Relaxed structures from a DFT study of the aqueous equilibrium [Al(H2O)6]³⁺ + CH4N2O ⇌ [Al(CH4N2O)(H2O)5]³⁺ + H2O; ligand, in any protonation state: urea

They can include metastable forms and fragments. Learned potentials proposed many of the starting structures.

A dissolved species (1 C, 4 H, 2 N and 1 O atoms, singlet), relaxed in B3LYP-D4 in a continuum of water:
8
pbc="F F F"
N 0.09 0.818 -0.84
C -0.203 0.277 0.373
N 0.079 -1.043 0.536
O -0.703 0.959 1.291
H -0.215 1.766 -1.03
H 0.402 0.248 -1.62
H 0.572 -1.579 -0.171
H -0.02 -1.446 1.462

A dissolved species with 12 outer waters (1 C, 28 H, 2 N and 13 O atoms, singlet), relaxed in B3LYP-D4 in a continuum of water:
44
pbc="F F F"
N 2.036 -1.088 -1.258
C 1.159 -1.802 -0.527
N 1.029 -3.116 -0.788
O 0.467 -1.241 0.38
H 2.168 -0.094 -1.061
H 2.604 -1.553 -1.965
H 1.612 -3.549 -1.502
H 0.391 -3.685 -0.226
O -0.544 4.203 1.528
H 0.148 4.839 1.765
H -0.421 3.445 2.152
O -2.454 0.577 2.09
H -1.688 1.004 2.539
H -2.264 -0.383 2.1
O -1.841 -2.215 1.444
H -2.44 -2.083 0.675
H -0.97 -1.895 1.1
O -0.864 -4.763 0.914
H -1.502 -5.243 0.365
H -1.325 -3.926 1.163
O -3.198 -1.543 -0.942
H -2.649 -0.725 -0.929
H -4.112 -1.231 -0.869
O 2.389 1.833 -0.561
H 3.096 2.449 -0.802
H 1.537 2.313 -0.732
O -0.251 1.947 3.061
H 0.538 1.476 2.668
H -0.071 2.025 4.01
O -1.44 0.602 -0.485
H -1.868 0.733 0.397
H -0.696 -0.007 -0.269
O -0.072 2.948 -0.879
H -0.234 3.447 -0.04
H -0.604 2.119 -0.782
O -0.732 4.38 -3.134
H -0.532 3.871 -2.31
H -1.658 4.646 -3.038
O 1.769 0.649 1.873
H 2.109 1.189 1.125
H 1.296 -0.081 1.404
O 3.12 -3.325 -2.951
H 3.998 -3.708 -2.801
H 2.963 -3.44 -3.902

A dissolved species with 12 outer waters (1 C, 28 H, 2 N and 13 O atoms, singlet), relaxed in B3LYP-D4 in a continuum of water:
44
pbc="F F F"
N 1.271 -0.406 -0.33
C 0.761 -1.395 0.422
N 0.643 -2.616 -0.137
O 0.384 -1.183 1.616
H 1.347 0.527 0.058
H 1.596 -0.6 -1.279
H 1.001 -2.785 -1.077
H 0.331 -3.39 0.438
O 2.71 2.531 -1.11
H 3.101 1.698 -1.412
H 1.779 2.527 -1.452
O -2.442 -0.714 -0.812
H -2.221 -0.232 0.025
H -1.984 -1.566 -0.733
O -0.677 3.094 0.84
H 0.252 3.038 1.173
H -1.095 2.25 1.127
O -3.248 -0.623 3.443
H -2.653 -1.409 3.351
H -3.096 -0.295 4.343
O -1.41 0.658 -2.895
H -2.165 1.061 -3.35
H -1.804 0.153 -2.132
O 0.087 2.758 -1.801
H -0.416 2.003 -2.182
H -0.268 2.871 -0.885
O -1.727 0.604 1.488
H -0.924 0.051 1.621
H -2.334 0.318 2.212
O -0.072 -1.082 -4.529
H -0.692 -1.783 -4.779
H -0.599 -0.462 -3.963
O 1.836 -1.935 -2.77
H 2.664 -2.099 -3.246
H 1.18 -1.666 -3.461
O 1.877 0.563 3.1
H 2.723 0.124 3.272
H 1.352 -0.088 2.573
O 1.987 2.866 1.57
H 2.022 2.023 2.08
H 2.339 2.66 0.674
O -1.522 -2.685 2.873
H -0.781 -2.208 2.423
H -1.11 -3.155 3.613

A dissolved species with 12 outer waters (1 C, 28 H, 2 N and 13 O atoms, singlet), relaxed in B3LYP-D4 in a continuum of water:
44
pbc="F F F"
N -1.515 -1.65 -1.448
C -1.514 -2.095 -0.153
N -1.179 -3.377 0.067
O -1.773 -1.306 0.792
H -2.027 -0.787 -1.618
H -1.555 -2.334 -2.201
H -0.944 -3.996 -0.702
H -1.06 -3.713 1.029
O 2.556 -0.101 -3.71
H 2.068 -0.259 -2.862
H 2.516 -0.944 -4.187
O -0.577 -4.2 2.873
H -0.335 -3.255 3.029
H -1.355 -4.354 3.43
O 1.388 1.993 -5.02
H 0.823 1.632 -5.719
H 1.791 1.202 -4.578
O 2.185 -0.668 1.283
H 1.446 -0.993 1.849
H 1.83 -0.68 0.365
O 0.349 2.146 -0.83
H -0.524 1.967 -0.411
H 0.176 2.651 -1.663
O -1.884 1.389 0.614
H -1.902 0.397 0.628
H -2.791 1.669 0.419
O 0.004 3.487 -3.193
H 0.466 2.941 -3.879
H -0.923 3.513 -3.474
O -0.376 0.428 4.716
H -0.442 1.172 4.058
H -1.242 0.393 5.148
O 1.208 -0.371 -1.347
H 0.902 0.562 -1.191
H 0.379 -0.87 -1.487
O 1.968 2.109 1.444
H 1.513 2.255 0.586
H 2.114 1.132 1.459
O 0.041 -1.53 2.841
H -0.135 -0.875 3.561
H -0.666 -1.385 2.17
O -0.437 2.357 2.814
H 0.462 2.309 2.406
H -1.03 2.043 2.094

A dissolved species (1 Al, 1 C, 14 H, 2 N and 6 O atoms, charge +3, singlet), relaxed in B3LYP-D4 in a continuum of water:
24
pbc="F F F"
Al 0.481 0.031 -0.668
N -1.784 -0.858 1.779
C -1.055 0.258 1.842
N -1.139 1.053 2.913
O -0.26 0.598 0.899
H -1.749 -1.424 0.936
H -2.423 -1.113 2.527
H -0.565 1.89 2.952
H -1.761 0.841 3.688
O 1.571 -1.239 0.251
O -0.603 1.274 -1.625
O 1.33 -0.498 -2.308
O 1.9 1.325 -0.516
O -0.837 -1.344 -1
H 1.316 -1.577 1.127
H 2.041 -1.947 -0.22
H -1.06 2.002 -1.171
H -0.386 1.566 -2.527
H 0.847 -0.955 -3.018
H 2.017 0.055 -2.717
H 1.688 2.272 -0.587
H 2.553 1.229 0.199
H -0.558 -2.268 -1.132
H -1.565 -1.17 -1.623

A dissolved species (1 Al, 1 C, 14 H, 2 N and 6 O atoms, charge +3, singlet), relaxed in B3LYP-D4 in a continuum of water:
24
pbc="F F F"
Al -0.221 0.08 -0.79
N 1.431 -0.604 2.156
C 0.187 -0.12 2.126
N -0.481 0.081 3.265
O -0.401 0.155 1.023
H 1.951 -0.684 1.287
H 1.899 -0.8 3.037
H -1.432 0.435 3.223
H -0.061 -0.107 4.171
O -0.095 1.982 -0.837
O -0.328 -1.826 -0.787
O -2.129 0.156 -1.03
O 1.71 -0.033 -0.763
O -0.122 0.022 -2.706
H -0.256 2.495 -1.647
H -0.372 2.521 -0.076
H -0.105 -2.342 0.006
H -0.088 -2.353 -1.568
H -2.676 -0.592 -0.734
H -2.61 0.971 -0.803
H 2.169 -0.749 -1.235
H 2.241 0.775 -0.874
H 0.681 0.28 -3.19
H -0.89 0.258 -3.254

A dissolved species (1 Al, 1 C, 14 H, 2 N and 6 O atoms, charge +3, singlet), relaxed in B3LYP-D4 in a continuum of water:
24
pbc="F F F"
Al -0.585 0.575 -0.064
N 2.75 -1.345 1.232
C 1.678 -1.25 0.442
N 1.363 -2.252 -0.383
O 0.972 -0.184 0.506
H 3.353 -2.163 1.22
H 2.965 -0.581 1.865
H 1.938 -3.088 -0.439
H 0.578 -2.141 -1.018
O -2.216 1.438 -0.596
O -0.601 1.794 1.428
O -1.621 -0.648 0.973
O -0.784 -0.576 -1.606
O 0.421 1.803 -1.116
H -2.535 1.417 -1.515
H -2.473 2.291 -0.208
H -0.756 1.451 2.325
H 0.077 2.488 1.497
H -2.582 -0.737 0.855
H -1.267 -1.517 1.23
H -1.608 -1.078 -1.735
H -0.495 -0.262 -2.481
H 1.375 1.923 -0.973
H 0.052 2.641 -1.442

A dissolved species with 12 outer waters (1 Al, 1 C, 38 H, 2 N and 18 O atoms, charge +3, singlet), relaxed in B3LYP-D4 in a continuum of water:
60
pbc="F F F"
Al -0.02 0.059 0.38
N -2.474 -0.457 2.729
C -1.303 0.119 3.059
N -1.076 0.475 4.328
O -0.417 0.367 2.184
H -2.53 -0.884 1.804
H -3.107 -0.779 3.457
H -0.208 0.949 4.558
H -1.759 0.309 5.06
O 0.875 -1.521 0.942
O -0.98 1.642 -0.06
O 0.529 -0.175 -1.417
O 1.593 1.088 0.625
O -1.624 -0.979 0.029
H 0.56 -2.003 1.758
H 1.203 -2.201 0.296
H -1.807 1.86 0.456
H -1.162 1.895 -1.008
H -0.069 -0.651 -2.069
H 1.46 -0.461 -1.629
H 1.839 1.689 -0.132
H 1.654 1.636 1.463
H -1.454 -1.913 -0.276
H -2.244 -0.583 -0.644
O 2.963 -1.126 -1.919
H 3.52 -0.828 -1.153
H 3.45 -0.909 -2.728
O 0.078 -2.862 3.089
H 0.26 -2.368 3.904
H -0.884 -2.988 3.09
O -1.036 -1.486 -3.113
H -1.879 -1.021 -2.923
H -1.104 -2.304 -2.575
O -1.594 2.255 -2.573
H -0.748 2.191 -3.094
H -1.933 3.152 -2.713
O -3.188 2.222 1.316
H -3.962 2.313 0.738
H -3.367 1.428 1.85
O 4.039 -0.346 0.427
H 4.757 0.305 0.441
H 3.227 0.163 0.634
O -1.038 -3.367 -1.054
H -1.471 -4.218 -0.887
H -0.068 -3.525 -0.999
O -3.081 0.029 -1.989
H -4.045 0.091 -2.068
H -2.712 0.9 -2.266
O 1.707 -3.308 -0.878
H 2.312 -4.003 -0.576
H 2.249 -2.677 -1.41
O 0.808 2.084 -3.784
H 0.981 1.17 -4.061
H 1.388 2.225 -3.002
O 1.784 2.499 2.857
H 2.404 3.243 2.798
H 0.932 2.904 3.086
O 2.31 2.617 -1.461
H 3.262 2.5 -1.616
H 2.203 3.565 -1.278
